Relaxed structures from a DFT study of interstitial C at the coincidence interface of Pnma NiSi(010) with two sheets of graphene

They can include metastable forms and reference structures, such as a clean host or a free molecule. Learned potentials proposed many of the starting structures, and made any amorphous part.

A periodic cell (1 C, 48 Ni and 48 Si atoms), relaxed in r2SCAN+rVV10:
97
Lattice="10.1996 0 0 0 10.0119 0 0 0 11.1134" pbc="T T T"
Ni 7.249 2.491 0.525
Ni 2.147 5.844 0.528
Ni 7.267 5.844 0.523
Ni 7.249 9.197 0.524
Ni 2.158 2.511 0.552
Ni 2.158 9.18 0.551
Ni 4.68 2.513 1.238
Ni 9.803 2.507 1.205
Ni 4.736 5.844 1.212
Ni 9.786 5.844 1.21
Ni 4.68 9.174 1.236
Ni 9.804 9.18 1.205
Si 8.185 0.838 1.784
Si 3.113 4.201 1.799
Si 8.207 4.155 1.787
Si 3.113 7.488 1.799
Si 8.207 7.534 1.787
Si 3.085 0.839 1.865
Si 6.381 2.519 2.726
Si 1.283 2.556 2.705
Si 1.262 5.845 2.697
Si 6.468 5.844 2.701
Si 1.284 9.133 2.705
Si 6.38 9.169 2.726
Ni 4.849 0.838 3.288
Ni 9.837 0.837 3.297
Ni 9.885 4.161 3.314
Ni 4.833 4.288 3.27
Ni 4.834 7.401 3.271
Ni 9.884 7.53 3.314
C 1.681 0.839 3.446
Ni 7.345 0.839 3.989
Ni 2.214 4.217 3.985
Ni 7.369 4.174 3.993
Ni 2.215 7.471 3.985
Ni 7.367 7.515 3.992
Si 8.939 2.496 4.58
Si 3.892 2.775 4.571
Si 3.838 5.844 4.627
Si 8.949 5.845 4.576
Si 3.892 8.914 4.572
Si 8.938 9.193 4.581
Ni 3.031 0.839 4.942
Si 0.78 0.838 5.416
Si 5.622 0.837 5.462
Si 0.532 4.182 5.519
Si 5.708 4.185 5.526
Si 0.533 7.508 5.519
Si 5.708 7.503 5.527
Ni 7.255 2.476 6.081
Ni 2.147 5.844 6.111
Ni 7.279 5.844 6.105
Ni 7.256 9.212 6.081
Ni 2.152 2.694 6.183
Ni 2.152 8.995 6.183
Ni 9.838 2.441 6.74
Ni 9.837 9.247 6.74
Ni 4.694 2.493 6.759
Ni 4.746 5.844 6.803
Ni 9.788 5.844 6.783
Ni 4.694 9.194 6.76
Si 8.225 4.138 7.344
Si 8.226 7.551 7.344
Si 3.051 0.838 7.352
Si 8.211 0.838 7.375
Si 3.129 4.245 7.44
Si 3.13 7.443 7.438
Si 1.297 2.538 8.311
Si 6.377 2.495 8.274
Si 1.258 5.843 8.319
Si 6.421 5.843 8.307
Si 1.296 9.15 8.31
Si 6.378 9.193 8.273
Ni 4.765 0.839 8.85
Ni 9.91 0.84 8.865
Ni 4.814 4.182 8.897
Ni 9.88 4.159 8.873
Ni 4.814 7.506 8.896
Ni 9.88 7.529 8.873
Ni 7.343 4.154 9.548
Ni 7.343 7.535 9.547
Ni 2.238 0.837 9.552
Ni 7.329 0.837 9.554
Ni 2.242 4.192 9.6
Ni 2.242 7.496 9.599
Si 3.835 2.509 10.147
Si 8.935 2.493 10.132
Si 8.928 5.844 10.115
Si 3.835 9.178 10.146
Si 8.936 9.195 10.13
Si 3.855 5.844 10.162
Si 0.565 0.839 11.067
Si 5.636 0.838 11.064
Si 0.542 4.181 11.065
Si 5.671 4.162 11.077
Si 0.543 7.508 11.064
Si 5.671 7.525 11.076

A periodic cell (1 C, 48 Ni and 48 Si atoms), relaxed in r2SCAN+rVV10:
97
Lattice="10.1996 0 0 0 10.0119 0 0 0 11.1134" pbc="T T T"
Si 1.03 7.386 0.387
Si 6.092 0.829 0.522
Si 0.998 4.203 0.51
Si 6.062 4.168 0.532
Si 6.069 7.492 0.521
Si 1.019 0.79 0.575
Ni 2.608 2.532 1.12
Ni 7.672 2.542 1.116
Ni 2.608 5.827 1.106
Ni 7.672 5.809 1.114
Ni 2.6 9.132 1.091
Ni 7.647 9.119 1.084
Ni 0.002 8.833 1.611
Ni 5.134 2.486 1.794
Ni 0.062 2.599 1.787
Ni 5.131 5.845 1.803
Ni 0.037 5.862 1.792
Ni 5.125 9.181 1.787
C 0.061 0.652 2.201
Si 3.501 0.81 2.37
Si 8.462 0.819 2.366
Si 3.561 4.189 2.385
Si 8.655 4.188 2.4
Si 3.526 7.513 2.383
Si 8.589 7.459 2.403
Si 1.534 9.27 3.245
Si 6.805 2.531 3.323
Si 1.798 2.58 3.329
Si 1.717 5.872 3.315
Si 6.8 5.852 3.322
Si 6.81 9.166 3.302
Ni 5.207 0.835 3.881
Ni 0.127 4.167 3.924
Ni 5.218 4.184 3.904
Ni 0.113 7.515 3.902
Ni 5.206 7.534 3.892
Ni 0.148 1.067 4.049
Ni 2.663 0.819 4.574
Ni 7.772 0.839 4.567
Ni 2.693 4.228 4.596
Ni 7.749 4.192 4.591
Ni 7.771 7.526 4.586
Ni 2.646 7.578 4.561
Si 4.251 2.503 5.153
Si 9.366 5.839 5.166
Si 4.264 5.884 5.151
Si 4.261 9.195 5.168
Si 9.394 9.225 5.151
Si 9.347 2.594 5.278
Si 6.084 0.84 6.072
Si 1.011 4.19 6.114
Si 6.07 4.173 6.099
Si 0.972 7.52 6.08
Si 6.087 7.531 6.091
Si 0.997 0.883 6.159
Ni 2.598 2.513 6.689
Ni 7.657 2.508 6.702
Ni 7.671 5.846 6.66
Ni 2.591 5.87 6.66
Ni 2.573 9.188 6.673
Ni 7.701 9.205 6.669
Ni 0.033 5.843 7.345
Ni 5.13 5.85 7.342
Ni 0.037 2.542 7.428
Ni 5.133 2.492 7.356
Ni 0.035 9.184 7.361
Ni 5.141 9.202 7.354
Si 3.531 0.836 7.95
Si 3.548 4.184 7.927
Si 8.623 4.193 7.948
Si 3.554 7.526 7.912
Si 8.619 7.508 7.909
Si 8.653 0.848 7.961
Si 1.732 5.827 8.833
Si 6.799 5.83 8.847
Si 1.738 2.51 8.89
Si 6.811 2.495 8.884
Si 1.716 9.169 8.87
Si 6.828 9.185 8.867
Ni 0.121 4.181 9.441
Ni 5.218 4.164 9.445
Ni 0.121 7.457 9.366
Ni 5.225 7.516 9.432
Ni 0.118 0.846 9.51
Ni 5.224 0.831 9.45
Ni 2.66 0.826 10.143
Ni 2.686 4.184 10.126
Ni 7.752 4.175 10.135
Ni 2.715 7.486 10.089
Ni 7.743 7.476 10.107
Ni 7.792 0.835 10.156
Si 9.337 9.102 10.622
Si 4.27 2.497 10.712
Si 9.364 2.54 10.718
Si 4.29 5.838 10.707
Si 9.348 5.826 10.698
Si 4.276 9.175 10.705

A periodic cell (1 C, 48 Ni and 48 Si atoms), relaxed in r2SCAN+rVV10:
97
Lattice="10.1996 0 0 0 10.0119 0 0 0 11.1134" pbc="T T T"
Si 5.944 0.853 0.52
Si 0.84 7.52 0.54
Si 0.855 0.804 0.565
Si 5.957 4.175 0.56
Si 0.83 4.301 0.639
Si 5.967 7.54 0.57
Ni 2.407 2.542 1.04
Ni 7.558 2.509 1.118
Ni 2.455 9.148 1.135
Ni 7.544 9.214 1.129
Ni 2.47 5.904 1.165
Ni 7.525 5.86 1.165
Ni 4.976 2.506 1.799
Ni 10.1 2.514 1.795
Ni 5.016 5.854 1.837
Ni 5.002 9.211 1.813
Ni 10.088 9.177 1.813
Ni 10.063 5.913 1.87
Si 3.38 0.85 2.365
Si 8.494 0.854 2.399
Si 3.397 4.19 2.381
Si 8.498 4.176 2.4
Si 3.422 7.53 2.428
Si 8.467 7.547 2.414
Si 1.573 2.517 3.311
Si 6.675 2.508 3.302
Si 1.575 5.866 3.332
Si 1.581 9.17 3.323
Si 6.674 9.206 3.336
Si 6.684 5.835 3.361
Ni 10.18 0.835 3.883
Ni 5.07 0.857 3.894
Ni 5.08 4.165 3.898
Ni 10.176 4.173 3.911
Ni 5.098 7.519 3.916
Ni 10.166 7.53 3.91
Ni 2.534 0.842 4.566
Ni 7.631 0.866 4.598
Ni 7.635 4.144 4.601
Ni 2.526 4.19 4.568
Ni 2.542 7.504 4.592
Ni 7.621 7.524 4.6
Si 4.125 2.514 5.169
Si 9.264 2.493 5.204
Si 4.147 5.838 5.168
Si 9.213 5.843 5.158
Si 4.132 9.186 5.153
Si 9.208 9.187 5.16
Si 0.858 0.774 6.049
Si 5.943 0.855 6.093
Si 0.842 4.182 6.098
Si 5.944 4.152 6.103
Si 0.841 7.487 6.071
Si 5.949 7.515 6.115
Ni 7.565 2.502 6.692
Ni 2.461 2.589 6.651
Ni 2.453 5.84 6.659
Ni 7.545 5.827 6.681
Ni 2.458 9.108 6.652
Ni 7.536 9.198 6.678
Ni 10.092 9.134 7.344
Ni 0.034 2.423 7.409
Ni 4.964 2.496 7.379
Ni 5.015 5.825 7.368
Ni 10.072 5.848 7.351
Ni 4.987 9.195 7.357
Si 3.343 0.818 7.891
Si 8.502 0.828 7.949
Si 8.52 4.159 7.947
Si 3.438 7.482 7.941
Si 8.464 7.516 7.942
Si 3.389 4.205 7.986
C 1.714 1.75 8.319
Si 1.564 5.877 8.818
Si 1.588 9.06 8.839
Si 6.677 2.512 8.865
Si 6.689 5.841 8.883
Si 6.67 9.209 8.871
Ni 0.042 0.759 9.404
Ni 5.04 0.852 9.44
Ni 5.083 4.184 9.474
Ni 10.127 4.316 9.51
Ni 5.108 7.532 9.457
Ni 10.149 7.5 9.458
Si 1.398 2.673 9.815
Ni 2.545 0.698 10.148
Ni 7.64 0.857 10.135
Ni 7.618 7.537 10.144
Ni 7.624 4.177 10.15
Ni 2.577 4.433 10.223
Ni 2.545 7.459 10.153
Si 4.144 2.52 10.718
Si 9.223 2.517 10.7
Si 4.148 9.162 10.734
Si 9.223 9.187 10.727
Si 4.219 5.907 10.782
Si 9.182 5.898 10.793

A periodic cell (48 Ni and 48 Si atoms), relaxed in r2SCAN+rVV10:
96
Lattice="10.1996 0 0 0 10.0119 0 0 0 11.1134" pbc="T T T"
Si 0.848 0.845 0.554
Si 5.948 0.845 0.554
Si 0.848 4.183 0.554
Si 5.948 4.183 0.554
Si 0.848 7.52 0.554
Si 5.948 7.52 0.554
Ni 2.446 2.514 1.136
Ni 7.546 2.514 1.136
Ni 2.447 5.852 1.136
Ni 7.546 5.852 1.137
Ni 2.446 9.189 1.136
Ni 7.546 9.189 1.137
Ni 4.997 2.514 1.821
Ni 10.097 2.514 1.82
Ni 4.997 5.851 1.821
Ni 10.097 5.851 1.821
Ni 4.997 9.188 1.821
Ni 10.097 9.188 1.821
Si 3.398 0.846 2.403
Si 8.498 0.846 2.403
Si 3.398 4.183 2.403
Si 8.498 4.183 2.403
Si 3.398 7.52 2.403
Si 8.498 7.52 2.403
Si 1.577 2.514 3.332
Si 6.677 2.514 3.332
Si 1.577 5.851 3.332
Si 6.677 5.851 3.332
Si 1.577 9.188 3.332
Si 6.677 9.188 3.332
Ni 5.078 0.846 3.915
Ni 10.178 0.846 3.915
Ni 5.078 4.183 3.915
Ni 10.178 4.183 3.915
Ni 5.078 7.52 3.915
Ni 10.178 7.52 3.915
Ni 2.529 0.845 4.599
Ni 7.629 0.845 4.599
Ni 2.529 4.182 4.599
Ni 7.629 4.182 4.599
Ni 2.529 7.52 4.599
Ni 7.629 7.52 4.599
Si 4.127 2.514 5.182
Si 9.227 2.514 5.182
Si 4.127 5.851 5.182
Si 9.227 5.851 5.182
Si 4.127 9.189 5.182
Si 9.227 9.189 5.182
Si 0.848 0.845 6.11
Si 5.948 0.845 6.11
Si 0.848 4.183 6.11
Si 5.948 4.182 6.11
Si 0.848 7.52 6.11
Si 5.948 7.52 6.11
Ni 2.447 2.514 6.694
Ni 7.546 2.514 6.693
Ni 2.447 5.851 6.693
Ni 7.546 5.851 6.693
Ni 2.447 9.189 6.693
Ni 7.546 9.189 6.693
Ni 4.997 2.514 7.377
Ni 10.097 2.514 7.378
Ni 4.997 5.851 7.377
Ni 10.097 5.851 7.377
Ni 4.997 9.188 7.377
Ni 10.097 9.188 7.377
Si 3.398 0.846 7.96
Si 8.498 0.846 7.96
Si 3.398 4.183 7.96
Si 8.498 4.183 7.96
Si 3.398 7.52 7.96
Si 8.498 7.52 7.96
Si 1.577 2.514 8.889
Si 6.677 2.514 8.889
Si 1.577 5.851 8.889
Si 6.677 5.851 8.889
Si 1.577 9.188 8.889
Si 6.677 9.188 8.889
Ni 5.078 0.846 9.471
Ni 10.178 0.846 9.471
Ni 5.078 4.183 9.471
Ni 10.178 4.183 9.471
Ni 5.078 7.52 9.471
Ni 10.178 7.52 9.472
Ni 2.529 0.845 10.156
Ni 7.629 0.845 10.156
Ni 2.529 4.183 10.156
Ni 7.629 4.182 10.156
Ni 2.529 7.52 10.156
Ni 7.628 7.52 10.156
Si 4.127 2.514 10.738
Si 9.227 2.514 10.738
Si 4.127 5.851 10.739
Si 9.227 5.851 10.739
Si 4.127 9.189 10.739
Si 9.227 9.188 10.739

A periodic cell (1 C, 48 Ni and 48 Si atoms), relaxed in r2SCAN+rVV10:
97
Lattice="10.1996 0 0 0 10.0119 0 0 0 11.1134" pbc="T T T"
Si 0.829 0.836 0.43
Si 5.995 0.835 0.372
Si 0.929 4.162 0.47
Si 6.006 4.171 0.459
Si 0.93 7.521 0.47
Si 6.006 7.511 0.46
C 3.843 0.839 0.744
Ni 7.592 2.482 1.033
Ni 2.508 5.841 1.042
Ni 7.61 5.842 1.039
Ni 7.593 9.201 1.033
Ni 2.517 2.489 1.053
Ni 2.518 9.196 1.051
Ni 5.065 2.491 1.717
Ni 10.154 2.5 1.729
Ni 5.057 5.84 1.729
Ni 10.163 5.841 1.722
Ni 5.066 9.188 1.717
Ni 10.154 9.182 1.728
Si 8.559 0.835 2.315
Si 3.464 4.173 2.31
Si 8.554 4.166 2.295
Si 3.464 7.509 2.308
Si 8.553 7.517 2.296
Si 3.389 0.835 2.547
Si 6.747 2.496 3.231
Si 1.647 5.841 3.231
Si 6.739 5.841 3.231
Si 6.747 9.186 3.231
Si 1.615 2.518 3.267
Si 1.616 9.163 3.265
Ni 0.03 0.835 3.833
Ni 0.038 4.181 3.813
Ni 5.142 4.167 3.817
Ni 0.038 7.503 3.813
Ni 5.142 7.515 3.817
Ni 5.164 0.837 3.864
Ni 7.699 0.835 4.511
Ni 2.596 4.177 4.508
Ni 7.693 4.171 4.493
Ni 2.596 7.503 4.508
Ni 7.693 7.51 4.493
Ni 2.561 0.833 4.589
Si 4.202 2.514 5.119
Si 9.293 2.514 5.086
Si 4.195 5.841 5.079
Si 9.294 5.841 5.085
Si 4.203 9.167 5.118
Si 9.293 9.168 5.087
Si 0.877 0.835 6.048
Si 6.023 0.835 6.047
Si 0.915 4.177 6.014
Si 6.021 4.179 6.006
Si 0.914 7.505 6.014
Si 6.021 7.502 6.005
Ni 2.51 2.508 6.612
Ni 7.619 2.515 6.592
Ni 2.513 5.842 6.595
Ni 7.619 5.841 6.589
Ni 2.509 9.175 6.612
Ni 7.619 9.169 6.592
Ni 5.076 2.529 7.285
Ni 10.162 2.518 7.289
Ni 5.07 5.84 7.263
Ni 10.171 5.84 7.285
Ni 5.075 9.149 7.285
Ni 10.162 9.164 7.289
Si 3.481 0.835 7.846
Si 8.57 0.836 7.843
Si 3.467 4.183 7.862
Si 8.574 4.182 7.864
Si 3.467 7.499 7.862
Si 8.574 7.5 7.864
Si 1.645 2.503 8.799
Si 6.766 2.526 8.776
Si 1.656 5.841 8.799
Si 6.762 5.84 8.776
Si 1.646 9.178 8.799
Si 6.765 9.155 8.776
Ni 5.205 0.835 9.28
Ni 0.044 0.837 9.363
Ni 0.051 4.179 9.383
Ni 5.16 4.217 9.358
Ni 0.051 7.505 9.383
Ni 5.161 7.465 9.358
Ni 7.713 0.835 10.031
Ni 2.608 0.832 10.097
Ni 2.605 4.161 10.062
Ni 7.695 4.176 10.063
Ni 2.605 7.519 10.061
Ni 7.694 7.505 10.064
Si 4.223 2.51 10.561
Si 9.286 2.515 10.639
Si 9.295 5.841 10.649
Si 4.225 9.17 10.562
Si 9.284 9.168 10.637
Si 4.188 5.841 10.653

A periodic cell (85 C, 65 Ni and 65 Si atoms), relaxed in r2SCAN+rVV10 with the first 58 atoms held:
215
Lattice="5.0979 5.5565 0 -10.1958 11.1131 0 0.3987 -1.5391 21.9629" pbc="T T T"
C 0.135 -0.316 16.065
C -0.919 0.656 16.063
C 1.834 1.535 16.065
C -0.594 2.065 16.065
C 0.781 2.507 16.068
C -3.021 2.595 16.069
C -1.647 3.036 16.068
C 3.533 3.387 16.069
C 1.106 3.917 16.067
C -1.322 4.446 16.077
C 2.48 4.359 16.07
C 0.053 4.889 16.073
C -3.749 4.976 16.093
C -2.375 5.417 16.093
C 2.805 5.77 16.07
C -4.802 5.947 16.101
C 0.378 6.3 16.075
C 1.752 6.742 16.068
C -2.049 6.828 16.102
C -0.675 7.27 16.094
C -4.477 7.357 16.11
C -3.103 7.799 16.105
C -6.905 7.886 16.104
C -5.531 8.328 16.111
C -0.35 8.68 16.095
C -7.959 8.858 16.09
C 1.024 9.122 16.084
C -2.778 9.209 16.11
C -5.206 9.739 16.106
C -1.403 9.651 16.106
C -3.831 10.181 16.111
C -7.634 10.268 16.077
C -6.26 10.71 16.086
C -1.078 11.061 16.106
C -8.687 11.239 16.065
C -3.506 11.59 16.111
C -2.132 12.033 16.112
C -5.935 12.12 16.08
C -4.56 12.562 16.097
C -6.988 13.09 16.068
C -4.235 13.972 16.084
C -5.289 14.943 16.072
Si -0.189 -0.457 19.531
Si -2.741 3.088 19.543
Si 2.358 3.109 19.535
Si -5.304 5.098 19.546
Si -0.199 5.089 19.543
Si -2.754 8.647 19.548
Si -7.851 8.66 19.534
Si -5.306 10.656 19.54
Ni 0.627 1.664 19.604
Ni -1.927 6.532 19.612
Ni 3.173 6.527 19.611
Ni -4.482 7.213 19.619
Ni 0.625 7.204 19.621
Ni -7.029 12.102 19.615
Ni -1.935 12.096 19.614
Ni -4.481 12.772 19.607
Si -3.171 4.692 0.838
Si -5.732 6.566 0.833
Si -0.617 6.556 0.847
Si -8.276 10.273 0.847
Si -3.183 10.258 0.837
Si -5.727 12.131 0.837
Si -0.614 1.008 0.851
Ni -2.297 2.507 0.879
Ni 0.251 3.204 0.881
Si 1.93 4.714 0.853
Ni -7.413 8.075 0.879
Ni -2.307 8.063 0.865
Ni 0.247 8.748 0.868
Ni -4.863 8.758 0.868
Ni -7.404 13.635 0.882
Ni -4.855 14.322 0.87
Si 1.192 1.933 2.535
Si -1.345 3.785 2.526
Ni -4.775 5.288 2.499
Ni 0.337 5.29 2.534
Ni -2.224 5.968 2.502
Ni 2.894 5.976 2.535
Si -3.919 7.466 2.497
Si 1.202 7.471 2.516
Si -1.365 9.347 2.501
Si -6.469 9.361 2.517
Ni -9.86 10.862 2.533
Ni -4.779 10.861 2.509
Ni -7.317 11.542 2.522
Ni -2.233 11.534 2.509
Si -3.918 13.046 2.521
Si -6.444 14.912 2.524
Ni -2.333 8.063 4.141
Ni 0.233 8.753 4.148
Si -0.612 1.001 4.221
Ni -2.3 2.511 4.177
Ni 0.249 3.194 4.202
Si -3.176 4.694 4.158
Si 1.948 4.7 4.199
Si -5.735 6.566 4.155
Si -0.639 6.573 4.16
Ni -7.421 8.087 4.165
Ni -4.872 8.75 4.152
Si -3.201 10.247 4.151
Si -8.281 10.291 4.208
Si -5.714 12.131 4.191
Ni -7.394 13.638 4.174
Ni -4.856 14.324 4.19
Ni -4.783 5.271 5.796
Ni 0.318 5.292 5.79
Ni -2.247 5.974 5.806
Si -3.942 7.474 5.835
Si 1.204 7.499 5.825
Si -1.377 9.322 5.805
Si -6.433 9.384 5.806
Ni -2.26 11.526 5.764
Si 1.221 1.948 5.881
Si -1.394 3.798 5.861
Si 3.789 3.76 5.897
Ni 2.87 5.988 5.864
Ni -9.867 10.867 5.906
Ni -4.763 10.867 5.864
Ni -7.299 11.558 5.855
Si -3.928 13.081 5.896
Si -5.858 6.496 7.39
Si -0.621 6.567 7.429
Ni -2.349 8.034 7.448
Ni -7.399 8.145 7.382
Ni 0.22 8.772 7.427
Si -3.127 10.186 7.431
Si -0.666 1.089 7.508
Ni 2.798 2.537 7.513
Ni 0.202 3.217 7.492
Si 1.9 4.686 7.486
Ni -2.364 2.607 7.571
Si -3.222 4.801 7.58
Ni -4.862 8.702 7.562
Si -8.26 10.285 7.565
Si -5.683 12.104 7.582
Ni -4.83 14.303 7.635
Ni 0.305 -0.16 9.041
Ni -5.021 5.212 9.001
Ni 0.355 5.308 8.999
Ni 2.836 6.031 8.99
Ni -2.092 6.135 9.109
Si -3.97 7.267 9.14
Ni -4.474 10.839 9.087
Ni -7.346 11.572 9.127
Si -1.386 3.924 9.161
Si 1.07 7.444 9.185
Si -6.413 9.557 9.152
Si 1.025 2.004 9.282
Si 3.615 3.959 9.264
Si -3.405 12.986 9.31
Si -1.104 8.551 9.391
Ni -6.226 7.355 9.482
Si -2.153 10.814 9.613
C 2.757 2.352 9.713
Ni -5.53 13.086 9.716
C 0.247 -0.351 12.719
C 0.572 1.06 12.721
C 1.946 1.502 12.742
C -1.857 1.589 12.707
C -0.482 2.031 12.712
C -2.91 2.56 12.718
C 2.27 2.912 12.741
C -0.157 3.441 12.719
C 3.643 3.355 12.742
C 1.217 3.883 12.725
C -2.585 3.97 12.725
C -1.21 4.412 12.724
C 3.969 4.763 12.722
C -3.637 4.941 12.742
C 1.541 5.293 12.715
C 2.916 5.736 12.711
C -0.886 5.821 12.732
C 0.488 6.264 12.724
C -1.939 6.793 12.748
C 0.813 7.674 12.73
C -8.896 9.792 12.735
C -7.521 10.234 12.746
C -7.198 11.643 12.747
C -5.823 12.085 12.746
C -5.498 13.496 12.736
C -4.122 13.939 12.746
C -3.313 6.351 12.753
C -5.739 6.881 12.774
C -4.365 7.323 12.768
C -6.792 7.853 12.769
C -1.615 8.203 12.762
C -0.239 8.645 12.753
C -4.041 8.732 12.77
C -2.667 9.174 12.777
C -6.468 9.263 12.76
C -5.093 9.704 12.764
C 0.086 10.056 12.756
C -2.342 10.585 12.78
C -0.966 11.028 12.778
C -4.769 11.114 12.763
C -3.396 11.558 12.779
C -3.07 12.966 12.77
Si 1.61 0.404 21.149
Si -0.928 2.231 21.147
Si -3.487 5.943 21.142
Si 1.619 5.941 21.148
Si -6.045 7.801 21.148
Si -0.938 7.796 21.145
Si -3.49 11.511 21.144
Si -6.034 13.36 21.148
Ni -4.373 3.761 21.151
Ni 0.729 3.762 21.154
Ni -1.822 4.418 21.16
Ni 3.285 4.426 21.159
Ni -9.47 9.33 21.151
Ni -4.382 9.326 21.151
Ni -6.927 9.987 21.156
Ni -1.831 9.982 21.156

A periodic cell (85 C, 65 Ni and 65 Si atoms), relaxed in r2SCAN+rVV10 with the first 58 atoms held:
215
Lattice="5.0979 5.5565 0 -10.1958 11.1131 0 0.3987 -1.5391 21.9629" pbc="T T T"
C 0.135 -0.316 16.065
C -0.919 0.656 16.063
C 1.834 1.535 16.065
C -0.594 2.065 16.065
C 0.781 2.507 16.068
C -3.021 2.595 16.069
C -1.647 3.036 16.068
C 3.533 3.387 16.069
C 1.106 3.917 16.067
C -1.322 4.446 16.077
C 2.48 4.359 16.07
C 0.053 4.889 16.073
C -3.749 4.976 16.093
C -2.375 5.417 16.093
C 2.805 5.77 16.07
C -4.802 5.947 16.101
C 0.378 6.3 16.075
C 1.752 6.742 16.068
C -2.049 6.828 16.102
C -0.675 7.27 16.094
C -4.477 7.357 16.11
C -3.103 7.799 16.105
C -6.905 7.886 16.104
C -5.531 8.328 16.111
C -0.35 8.68 16.095
C -7.959 8.858 16.09
C 1.024 9.122 16.084
C -2.778 9.209 16.11
C -5.206 9.739 16.106
C -1.403 9.651 16.106
C -3.831 10.181 16.111
C -7.634 10.268 16.077
C -6.26 10.71 16.086
C -1.078 11.061 16.106
C -8.687 11.239 16.065
C -3.506 11.59 16.111
C -2.132 12.033 16.112
C -5.935 12.12 16.08
C -4.56 12.562 16.097
C -6.988 13.09 16.068
C -4.235 13.972 16.084
C -5.289 14.943 16.072
Si -0.189 -0.457 19.531
Si -2.741 3.088 19.543
Si 2.358 3.109 19.535
Si -5.304 5.098 19.546
Si -0.199 5.089 19.543
Si -2.754 8.647 19.548
Si -7.851 8.66 19.534
Si -5.306 10.656 19.54
Ni 0.627 1.664 19.604
Ni -1.927 6.532 19.612
Ni 3.173 6.527 19.611
Ni -4.482 7.213 19.619
Ni 0.625 7.204 19.621
Ni -7.029 12.102 19.615
Ni -1.935 12.096 19.614
Ni -4.481 12.772 19.607
Si -3.172 4.695 0.842
Si -5.726 6.561 0.839
Si -0.619 6.557 0.848
Si -8.275 10.276 0.849
Si -3.179 10.252 0.834
Si -5.728 12.131 0.839
Si -0.615 1.009 0.854
Ni -2.3 2.507 0.879
Ni 0.252 3.204 0.887
Si 1.934 4.715 0.856
Ni -7.408 8.075 0.877
Ni -2.307 8.06 0.866
Ni 0.248 8.748 0.88
Ni -4.86 8.754 0.869
Ni -7.402 13.636 0.879
Ni -4.854 14.323 0.877
Si 1.202 1.932 2.534
Si -1.354 3.788 2.526
Ni -4.771 5.284 2.517
Ni 0.335 5.291 2.527
Ni -2.221 5.966 2.511
Ni 2.893 5.979 2.542
Si -3.913 7.462 2.502
Si 1.2 7.47 2.526
Si -1.363 9.338 2.511
Si -6.462 9.365 2.513
Ni -9.86 10.864 2.535
Ni -4.774 10.86 2.509
Ni -7.314 11.544 2.527
Ni -2.23 11.528 2.501
Si -3.914 13.043 2.518
Si -6.45 14.912 2.531
Ni -7.413 8.087 4.149
Si -3.189 10.237 4.147
Si -0.606 1.013 4.219
Ni -2.298 2.515 4.187
Ni 0.249 3.203 4.177
Si -3.165 4.694 4.183
Si 1.94 4.71 4.203
Si -5.741 6.563 4.157
Si -0.64 6.557 4.18
Ni -2.331 8.049 4.156
Ni -4.865 8.743 4.154
Ni 0.236 8.746 4.163
Si -8.277 10.296 4.212
Si -5.717 12.139 4.184
Ni -7.398 13.649 4.202
Ni -4.853 14.329 4.179
Ni -4.796 5.262 5.787
Ni 0.323 5.286 5.807
Si -3.932 7.465 5.85
Si 1.198 7.491 5.838
Si -1.398 9.306 5.826
Si -6.423 9.376 5.8
Ni -4.761 10.866 5.839
Ni -2.258 11.508 5.772
Si 1.215 1.97 5.895
Si -1.372 3.775 5.887
Si 3.783 3.78 5.906
Ni -2.241 5.955 5.857
Ni 2.878 5.992 5.867
Ni -9.863 10.885 5.896
Ni -7.293 11.578 5.866
Si -3.905 13.068 5.856
Si -5.863 6.476 7.4
Ni -7.394 8.13 7.379
Ni 0.194 8.765 7.428
Si -0.653 1.095 7.533
Ni 0.217 3.216 7.5
Si 1.909 4.719 7.517
Si -0.6 6.537 7.496
Ni -2.35 8.014 7.506
Si -3.171 10.188 7.455
Si -8.211 10.261 7.509
Si -5.667 12.152 7.528
Ni -4.797 14.336 7.538
Ni -2.38 2.592 7.592
Ni 2.821 2.551 7.592
Si -3.249 4.755 7.568
Ni -4.873 8.689 7.559
Ni 0.408 -0.184 8.981
Ni -5.021 5.204 9.019
Ni 2.863 6.061 9.032
Si 3.734 4.034 9.136
Ni 0.384 5.279 9.087
Ni -2.153 6.014 9.092
Si -3.989 7.253 9.146
Ni -4.591 10.925 9.093
Ni -7.283 11.54 9.08
Si 1.047 7.422 9.193
Si -6.42 9.503 9.203
Si 1.192 1.921 9.284
Si -1.451 3.827 9.306
Si -3.464 13.003 9.282
Si -1.087 8.589 9.416
Ni -6.272 7.313 9.491
Si -2.196 10.8 9.586
Ni -5.614 13.199 9.613
C 0.266 3.434 9.671
C 0.207 -0.291 12.69
C 0.531 1.119 12.699
C -1.895 1.648 12.71
C 1.906 1.562 12.697
C -0.521 2.091 12.716
C -2.948 2.619 12.727
C 2.23 2.972 12.704
C 3.604 3.415 12.69
C -0.196 3.5 12.733
C 1.178 3.943 12.723
C -2.623 4.029 12.735
C -1.248 4.471 12.739
C 3.93 4.823 12.695
C -3.676 5.001 12.748
C 1.502 5.351 12.72
C 2.877 5.794 12.703
C -0.924 5.88 12.74
C 0.451 6.323 12.733
C 0.775 7.733 12.74
C -6.507 9.321 12.735
C -5.132 9.763 12.743
C -8.935 9.851 12.698
C -7.56 10.293 12.709
C -4.808 11.173 12.733
C -7.237 11.702 12.697
C -5.861 12.143 12.699
C -3.109 13.025 12.743
C -5.537 13.555 12.683
C -4.16 13.998 12.707
C -3.351 6.41 12.758
C -5.778 6.939 12.765
C -1.977 6.851 12.754
C -4.403 7.381 12.764
C -6.831 7.912 12.751
C -1.653 8.261 12.766
C -0.277 8.704 12.758
C -4.079 8.791 12.761
C -2.705 9.232 12.774
C 0.047 10.115 12.759
C -2.381 10.644 12.771
C -1.004 11.086 12.774
C -3.434 11.617 12.757
Si -0.928 2.23 21.149
Si -3.486 5.941 21.142
Si -6.044 7.803 21.148
Si -0.934 7.793 21.148
Si -3.491 11.512 21.147
Si -6.032 13.36 21.149
Si 1.609 0.404 21.151
Ni -4.373 3.76 21.154
Ni 0.73 3.762 21.159
Ni -1.822 4.417 21.157
Ni 3.284 4.427 21.159
Si 1.617 5.943 21.152
Ni -9.47 9.331 21.155
Ni -4.381 9.327 21.155
Ni -6.926 9.988 21.152
Ni -1.829 9.981 21.155
